Relaxed surfaces of RbHo3C10Al10 (P-3m1)

Miller indices refer to the conventional cell with roughly a = 3.4 Å, c = 31.1 Å. A slab's termination, or an adsorbate's site, needn't be the most stable one. Unless it was free, the lattice is the bulk crystal's, which may come from another functional.

A (0001) slab (40 Al, 40 C, 12 Ho and 4 Rb atoms), relaxed in r2SCAN with the first 50 atoms held:
96
Lattice="3.4228 0 0 0 5.9284 0 0 0 78.031" pbc="T T F"
Ho 0 0 23.483
Ho 1.711 2.964 23.483
C 0 1.976 25.075
C 1.711 4.94 25.075
Al 1.711 0.988 25.78
Al 0 3.952 25.78
C 1.711 0.988 27.78
Al 0 1.976 27.78
C 0 3.952 27.78
Al 1.711 4.94 27.78
Al 1.711 0.988 29.781
Al 0 3.952 29.781
C 0 1.976 30.485
C 1.711 4.94 30.485
Ho 0 0 32.076
Ho 1.711 2.964 32.076
C 1.711 0.988 33.673
C 0 3.952 33.673
Al 0 1.976 34.382
Al 1.711 4.94 34.382
Al 1.711 0.988 36.219
Al 0 3.952 36.219
C 0 1.976 36.417
C 1.711 4.94 36.417
Rb 0 0 39.015
Rb 1.711 2.964 39.015
C 1.711 0.988 41.614
C 0 3.952 41.614
Al 0 1.976 41.812
Al 1.711 4.94 41.812
Al 1.711 0.988 43.649
Al 0 3.952 43.649
C 0 1.976 44.358
C 1.711 4.94 44.358
Ho 0 0 45.955
Ho 1.711 2.964 45.955
C 1.711 0.988 47.546
C 0 3.952 47.546
Al 0 1.976 48.25
Al 1.711 4.94 48.25
Al 1.711 0.988 50.251
C 0 1.976 50.251
Al 0 3.952 50.251
C 1.711 4.94 50.251
Al 0 1.976 52.251
Al 1.711 4.94 52.251
C 1.711 0.988 52.956
C 0 3.952 52.956
Ho 0 0 54.548
Ho 1.711 2.964 54.548
Rb 0 5.663 8.133
C 1.711 0.989 10.516
Al 0 2.023 10.532
C 0 3.976 10.591
Al 1.711 4.929 10.811
Al 1.711 1.05 12.557
Al 0 3.91 12.599
C 1.711 4.948 13.261
C 0 1.985 13.371
Ho 0 0.011 14.848
Ho 1.711 2.964 14.923
C 1.711 0.986 16.423
C 0 3.956 16.574
Al 0 1.916 17.196
Al 1.711 4.999 17.181
Al 0 3.95 18.991
C 0 1.973 19.191
C 1.711 4.938 19.185
Al 1.711 0.984 19.35
Al 0 2.025 21.189
Al 1.711 4.892 21.176
C 1.711 0.99 21.831
C 0 3.953 21.962
C 1.711 4.94 56.069
C 0 1.974 56.2
Al 1.711 0.939 56.842
Al 0 4.001 56.855
Al 0 1.981 58.681
C 1.711 0.991 58.84
C 0 3.955 58.846
Al 1.711 4.943 59.04
Al 1.711 1.048 60.835
Al 0 3.894 60.85
C 1.711 4.937 61.457
C 0 1.978 61.608
Ho 0 0 63.108
Ho 1.711 2.953 63.183
C 1.711 0.979 64.66
C 0 3.944 64.77
Al 1.711 4.983 65.432
Al 0 1.914 65.474
Al 0 3.964 67.22
C 1.711 4.917 67.44
Al 1.711 0.941 67.499
C 0 1.975 67.515
Rb 1.711 3.23 69.898
